Relaxed structures: Pbcn V2C(010) on C2/m ZnV2O6(001)

2 cells of V2C(010) on 3 of ZnV2O6(001), with [101] along [1-30]; the film is strained by +4.9% and +2.2% in the plane and −2.9% along its normal. The learned potential PET-MAD placed the film on the substrate, for up to three pairs of terminations. DFT then relaxed up to 6 Å on each side of the interface, with the rest of the substrate held and the rest of the film rigid, and the same atoms of each slab alone.

The interface (20 C, 72 O, 64 V and 12 Zn atoms), relaxed in r2SCAN+rVV10:
168
Lattice="-5.2432 -4.6048 0 5.2432 -4.6048 0 0 0 50.4" pbc="T T F"
O -1.747 -5.767 6.776
O 1.748 -5.767 6.776
O 0.001 -1.162 6.776
V -3.491 -5.542 7.411
V 0.004 -5.542 7.411
V 3.5 -5.542 7.411
O -3.492 -3.983 7.902
O 0.004 -3.983 7.902
O 3.499 -3.983 7.902
O 0.005 -6.465 8.802
O -1.743 -1.86 8.802
O 1.752 -1.86 8.802
Zn -1.748 -7.542 9.546
Zn 1.747 -7.542 9.546
Zn -0.001 -2.937 9.546
O 0.002 -8.747 10.222
O -1.746 -4.143 10.222
O 1.75 -4.143 10.222
O -1.746 -6.601 11.254
O 1.749 -6.601 11.254
O 0.002 -1.996 11.254
V -1.745 -4.961 11.659
V 1.75 -4.961 11.659
V 0.002 -0.356 11.659
O -3.496 -4.724 12.188
O 0 -4.724 12.188
O 3.496 -4.724 12.188
O 0 -7.915 12.948
O -1.748 -3.311 12.948
O 1.748 -3.311 12.948
V -1.748 -7.66 13.463
V 1.748 -7.66 13.463
V 0 -3.055 13.463
O -1.748 -6.014 13.855
O 1.748 -6.014 13.855
O 0 -1.409 13.855
O -3.496 -3.878 14.918
O 0 -3.878 14.918
O 3.496 -3.878 14.918
Zn -1.748 -5.056 15.565
Zn 1.748 -5.056 15.565
Zn 0 -0.451 15.565
O 0 -6.233 16.212
O -1.748 -1.628 16.212
O 1.748 -1.628 16.212
O 0 -8.702 17.275
O -1.748 -4.098 17.275
O 1.748 -4.098 17.275
V 0 -7.056 17.668
V -1.748 -2.451 17.668
V 1.748 -2.451 17.668
O -1.748 -6.801 18.182
O 1.748 -6.801 18.182
O 0 -2.196 18.182
O -3.496 -5.387 18.942
O 0 -5.387 18.942
O 3.496 -5.387 18.942
V -1.748 -5.132 19.457
V 1.748 -5.132 19.457
V 0 -0.527 19.457
O 0 -8.091 19.849
O -1.748 -3.486 19.849
O 1.748 -3.486 19.849
O -1.748 -5.955 20.912
O 1.748 -5.955 20.912
O 0 -1.35 20.912
Zn 0 -7.133 21.559
Zn -1.748 -2.528 21.559
Zn 1.748 -2.528 21.559
O -3.495 -3.705 22.206
O 0 -3.705 22.206
O 3.496 -3.705 22.206
O 0 -6.174 23.269
O -1.748 -1.57 23.269
O 1.748 -1.57 23.269
V -3.496 -4.528 23.662
V 0 -4.528 23.662
V 3.496 -4.528 23.662
O 0 -8.878 24.176
O -1.748 -4.273 24.176
O 1.748 -4.273 24.176
O 1.776 -7.415 24.784
O -0.05 -2.886 24.993
O -1.742 -7.489 25.093
V 1.744 -2.474 25.243
V 0.025 -7.121 25.306
V -1.795 -2.539 25.405
O 0.033 -5.513 25.726
O 3.47 -5.491 25.768
O -3.52 -5.533 25.868
O 0.394 -7.89 26.916
O -2.016 -3.225 26.942
O 1.642 -3.256 27.016
Zn 0.169 -4.452 27.438
Zn 3.26 -4.448 27.488
Zn 1.239 -1.458 27.817
O 1.755 -5.79 27.997
V 1.604 -7.431 28.151
O -1.1 -5.615 28.208
O -0.623 -1.069 28.301
O 3.134 -3.62 29.417
O -2.393 -3.454 29.447
O 0.358 -7.446 29.536
V -1.357 -6.535 29.582
O -3.226 -5.809 29.63
O 0.268 -3.106 29.697
V -1.115 -2.058 29.681
O 2.388 -5.973 30.643
V -2.535 -4.551 31.02
V 3.116 -4.319 31.104
V 1.093 -2.019 31.071
V 0.784 -6.633 31.193
C -0.83 -5.494 31.174
C -0.524 -0.942 31.183
C -3.433 -3.319 32.436
C 1.815 -3.316 32.423
V 0.092 -4.419 32.544
V -1.835 -2.06 32.479
V 0.155 -9.018 32.585
V -1.739 -6.751 32.572
V 0.874 -6.699 33.877
V -2.5 -4.399 33.852
V 2.744 -4.433 33.858
C -0.82 -3.232 33.867
V 0.902 -2.121 33.868
C -0.805 -7.87 33.96
V 0.123 -9.015 35.328
V -1.756 -6.72 35.326
C -3.434 -5.561 35.262
C 1.803 -5.555 35.274
V 0.106 -4.399 35.305
V -1.746 -2.114 35.297
V 0.868 -6.713 36.635
V -2.508 -4.404 36.636
V 2.735 -4.404 36.636
V 0.868 -2.108 36.635
C -0.82 -5.558 36.675
C -0.82 -0.953 36.675
C -3.441 -3.255 38.035
C 1.802 -3.255 38.035
V 0.082 -9.005 38.095
V -1.72 -6.716 38.096
V 0.082 -4.4 38.095
V -1.72 -2.111 38.096
V 0.885 -6.725 39.404
V -2.524 -4.394 39.403
V 2.719 -4.394 39.403
V 0.885 -2.12 39.404
C -0.82 -7.862 39.476
C -0.82 -3.257 39.476
C -3.44 -5.56 40.778
C 1.803 -5.56 40.778
V 0.103 -9.023 40.86
V -1.74 -6.7 40.858
V 0.103 -4.419 40.86
V -1.74 -2.096 40.858
V 0.914 -6.675 42.217
V -2.548 -4.455 42.223
V 2.695 -4.455 42.223
V 0.914 -2.07 42.217
C -0.816 -5.562 42.294
C -0.816 -0.957 42.294
V 0.124 -8.794 43.406
V -1.751 -6.935 43.406
V 0.124 -4.189 43.406
V -1.751 -2.33 43.406
C -3.435 -3.262 43.595
C 1.808 -3.262 43.595

The strained slab of Pbcn V2C(010) alone (20 C and 40 V atoms), relaxed in r2SCAN+rVV10:
60
Lattice="-5.2432 -4.6048 0 5.2432 -4.6048 0 0 0 25.6" pbc="T T F"
C -0.862 -5.553 6.64
C -0.863 -0.948 6.64
V 0.773 -6.535 6.768
V -2.508 -4.589 6.779
V 2.733 -4.59 6.781
V 0.773 -1.929 6.77
C -3.485 -3.252 7.87
C 1.758 -3.252 7.871
V 0.048 -8.964 7.959
V -1.774 -6.749 7.959
V 0.048 -4.36 7.959
V -1.774 -2.145 7.958
V 0.854 -6.695 9.295
V -2.575 -4.405 9.302
V 2.668 -4.404 9.303
V 0.853 -2.091 9.296
C -0.86 -7.853 9.376
C -0.86 -3.249 9.376
V 0.074 -9.005 10.749
V -1.795 -6.701 10.748
C -3.483 -5.552 10.717
C 1.76 -5.552 10.717
V 0.074 -4.401 10.749
V -1.795 -2.096 10.748
V 0.827 -6.706 12.071
C -0.861 -5.551 12.111
V -2.549 -4.397 12.072
V 2.695 -4.397 12.072
V 0.827 -2.101 12.071
C -0.861 -0.946 12.111
V 0.041 -8.998 13.531
V -1.761 -6.709 13.532
V 0.041 -4.393 13.531
C -3.482 -3.249 13.472
C 1.761 -3.249 13.472
V -1.761 -2.104 13.532
V 0.845 -6.719 14.841
V -2.565 -4.388 14.839
V 2.679 -4.388 14.839
V 0.845 -2.114 14.841
C -0.861 -7.856 14.912
C -0.861 -3.251 14.912
C -3.481 -5.554 16.214
C 1.762 -5.554 16.214
V 0.062 -9.017 16.296
V -1.781 -6.694 16.294
V 0.062 -4.412 16.296
V -1.781 -2.089 16.294
V 0.873 -6.669 17.653
C -0.856 -5.556 17.73
V -2.589 -4.449 17.659
V 2.655 -4.449 17.659
V 0.873 -2.064 17.653
C -0.856 -0.951 17.73
V 0.083 -8.788 18.842
V -1.792 -6.929 18.842
V 0.083 -4.183 18.842
V -1.792 -2.324 18.842
C -3.476 -3.256 19.032
C 1.767 -3.256 19.032

The interface (20 C, 72 O, 64 V and 12 Zn atoms), relaxed in r2SCAN+rVV10:
168
Lattice="-5.2432 -4.6048 0 5.2432 -4.6048 0 0 0 50.4" pbc="T T F"
O -1.747 -5.767 6.722
O 1.748 -5.767 6.722
O 0.001 -1.162 6.722
V -3.491 -5.542 7.358
V 0.004 -5.542 7.358
V 3.5 -5.542 7.358
O -3.492 -3.983 7.849
O 0.004 -3.983 7.849
O 3.499 -3.983 7.849
O 0.005 -6.465 8.748
O -1.743 -1.86 8.748
O 1.752 -1.86 8.748
Zn -1.748 -7.542 9.492
Zn 1.747 -7.542 9.492
Zn -0.001 -2.937 9.492
O 0.002 -8.747 10.168
O -1.746 -4.143 10.168
O 1.75 -4.143 10.168
O -1.746 -6.601 11.201
O 1.749 -6.601 11.201
O 0.002 -1.996 11.201
V -1.745 -4.961 11.606
V 1.75 -4.961 11.606
V 0.002 -0.356 11.606
O -3.496 -4.724 12.134
O 0 -4.724 12.134
O 3.496 -4.724 12.134
O 0 -7.915 12.895
O -1.748 -3.311 12.895
O 1.748 -3.311 12.895
V -1.748 -7.66 13.409
V 1.748 -7.66 13.409
V 0 -3.055 13.409
O -1.748 -6.014 13.801
O 1.748 -6.014 13.801
O 0 -1.409 13.801
O -3.496 -3.878 14.864
O 0 -3.878 14.864
O 3.496 -3.878 14.864
Zn -1.748 -5.056 15.511
Zn 1.748 -5.056 15.511
Zn 0 -0.451 15.511
O 0 -6.233 16.159
O -1.748 -1.628 16.159
O 1.748 -1.628 16.159
O 0 -8.702 17.222
O -1.748 -4.098 17.222
O 1.748 -4.098 17.222
V 0 -7.056 17.614
V -1.748 -2.451 17.614
V 1.748 -2.451 17.614
O -1.748 -6.801 18.128
O 1.748 -6.801 18.128
O 0 -2.196 18.128
O -3.496 -5.387 18.889
O 0 -5.387 18.889
O 3.496 -5.387 18.889
V -1.748 -5.132 19.403
V 1.748 -5.132 19.403
V 0 -0.527 19.403
O 0 -8.091 19.795
O -1.748 -3.486 19.795
O 1.748 -3.486 19.795
O -1.748 -5.955 20.858
O 1.748 -5.955 20.858
O 0 -1.35 20.858
Zn 0 -7.133 21.506
Zn -1.748 -2.528 21.506
Zn 1.748 -2.528 21.506
O -3.495 -3.705 22.153
O 0 -3.705 22.153
O 3.496 -3.705 22.153
O 0 -6.174 23.216
O -1.748 -1.57 23.216
O 1.748 -1.57 23.216
V -3.496 -4.528 23.608
V 0 -4.528 23.608
V 3.496 -4.528 23.608
O 0 -8.878 24.122
O -1.748 -4.273 24.122
O 1.748 -4.273 24.122
O -0.014 -2.817 24.764
O -1.768 -7.497 24.948
O 1.773 -7.441 24.927
V 0.006 -7.051 25.201
V -1.731 -2.515 25.258
V 1.713 -2.529 25.344
O -3.435 -5.478 25.71
O 3.54 -5.566 25.783
O -0.049 -5.482 25.751
O 0.116 -7.868 26.838
O 1.42 -3.202 26.814
O -1.618 -3.291 27.026
Zn -3.159 -4.558 27.462
Zn 0.032 -4.367 27.561
Zn -1.241 -1.432 27.865
O 3.22 -4.241 28.104
V -1.017 -7.569 28.164
O 0.629 -1.028 28.299
O -2.073 -6.203 28.448
O 0.884 -5.857 28.447
V 1.396 -2.022 29.538
O -2.856 -3.833 29.587
O 0.134 -3.226 29.593
O -0.174 -7.863 29.693
V 1.48 -6.796 29.739
O 3.289 -6.058 29.835
O 2.686 -3.123 30.755
V -0.747 -2.298 31.11
V 2.585 -4.919 31.228
C 0.844 -1.133 31.181
V -0.734 -7.153 31.345
V -2.791 -4.524 31.254
C 0.884 -5.881 31.352
C -1.764 -5.81 32.533
V -0.117 -4.694 32.518
V 1.861 -2.438 32.481
V 1.847 -7.136 32.648
C 3.514 -5.897 32.628
V -0.039 -0.081 32.608
C 0.896 -3.548 33.907
V -0.828 -6.964 34.049
V -2.677 -4.764 34.048
V 2.585 -4.693 34.012
V -0.8 -2.4 34.003
C 0.866 -8.165 34.059
V -0.015 -4.711 35.318
V 1.788 -2.403 35.326
V 1.839 -7.006 35.366
C -1.718 -3.572 35.378
C 3.489 -3.553 35.385
V -0.066 -0.121 35.367
C 0.883 -5.863 36.734
C 0.883 -1.258 36.734
V -0.837 -7.007 36.794
V -2.639 -4.718 36.795
V 2.604 -4.718 36.795
V -0.837 -2.402 36.794
V 1.784 -7.008 38.115
V -0.017 -4.721 38.119
V 1.784 -2.403 38.115
V -0.017 -0.116 38.119
C -1.74 -5.863 38.176
C 3.503 -5.863 38.176
C 0.885 -8.166 39.526
C 0.885 -3.561 39.526
V -0.81 -7.022 39.559
V -2.664 -4.706 39.559
V 2.579 -4.706 39.559
V -0.811 -2.417 39.559
V 1.822 -6.991 40.883
V -0.049 -4.738 40.882
C -1.735 -3.563 40.905
C 3.508 -3.563 40.905
V 1.822 -2.386 40.883
V -0.049 -0.134 40.882
C 0.887 -5.866 42.325
C 0.887 -1.262 42.325
V -0.78 -7.105 42.373
V -2.689 -4.628 42.374
V 2.554 -4.628 42.374
V -0.78 -2.501 42.373
V 1.958 -7.033 43.493
V -0.184 -4.701 43.494
V 5.06 -4.701 43.494
V 1.958 -2.429 43.493
C -1.734 -5.868 43.648
C 3.509 -5.868 43.648

The strained slab of Pbcn V2C(010) alone (20 C and 40 V atoms), relaxed in r2SCAN+rVV10:
60
Lattice="-5.2432 -4.6048 0 5.2432 -4.6048 0 0 0 25.6" pbc="T T F"
C 0.849 -5.83 6.648
C 0.849 -1.225 6.648
V -0.721 -7.007 6.777
V -2.825 -4.653 6.777
V 2.418 -4.653 6.777
V -0.721 -2.403 6.777
V 1.804 -7.04 7.889
C -1.773 -5.83 7.931
C 3.47 -5.83 7.931
V -0.107 -4.621 7.889
V 5.137 -4.621 7.889
V 1.804 -2.435 7.889
C 0.849 -8.132 9.36
V -0.832 -6.971 9.365
V -2.715 -4.689 9.366
V 2.529 -4.689 9.366
C 0.849 -3.527 9.36
V -0.832 -2.366 9.365
V 1.787 -6.986 10.699
V -0.091 -4.673 10.7
V 5.153 -4.673 10.7
C -1.774 -3.527 10.723
C 3.47 -3.527 10.723
V 1.787 -2.381 10.699
V -0.873 -6.974 12.138
C 0.848 -5.829 12.078
V -2.674 -4.685 12.139
V 2.569 -4.685 12.139
V -0.872 -2.369 12.138
C 0.848 -1.225 12.078
V 1.749 -6.974 13.459
C -1.775 -5.829 13.52
C 3.468 -5.829 13.52
V -0.052 -4.688 13.463
V 1.749 -2.369 13.459
V -0.052 -0.083 13.463
C 0.85 -8.133 14.87
V -0.846 -6.988 14.903
V -2.699 -4.672 14.903
V 2.544 -4.672 14.903
C 0.85 -3.528 14.87
V -0.846 -2.384 14.903
V 1.787 -6.958 16.227
V -0.084 -4.705 16.226
C -1.77 -3.53 16.249
C 3.473 -3.53 16.249
V 1.787 -2.353 16.227
V -0.084 -0.1 16.226
V -0.815 -7.072 17.717
C 0.852 -5.833 17.669
V -2.724 -4.595 17.718
V 2.519 -4.595 17.718
V -0.815 -2.467 17.717
C 0.852 -1.228 17.669
V 1.923 -7 18.837
V -0.219 -4.668 18.838
V 5.024 -4.668 18.838
V 1.923 -2.395 18.837
C -1.769 -5.835 18.992
C 3.474 -5.835 18.992
